Relaxed point defects in PrRhGe3 (I4mm)

Each is one defect in a periodic cell, named by the atoms that it adds and removes. Nearby atoms may have rearranged, and its site needn't be the most stable one. Unless it was free, the lattice is the bulk crystal's, which may come from another functional.

One interstitial H atom (Ge6HPr2Rh2), relaxed in r2SCAN with the lattice free:
11
Lattice="2.2432 -2.1381 5.0243 -0.0054 -0.1211 -10.0999 4.4996 4.416 0.0559" pbc="T T T"
Ge 4.37 1.983 -7.334
Ge 2.146 -0.062 -7.199
Pr 6.591 2.138 -4.914
Rh 4.377 -0.024 -3.272
Ge 2.141 -0.099 -2.27
Ge 4.352 2.181 -2.235
Ge 6.611 2.09 -0.71
Pr 4.416 0.011 0.131
H 2.146 -0.862 0.654
Rh 6.628 2.313 1.767
Ge 4.391 0.01 4.422
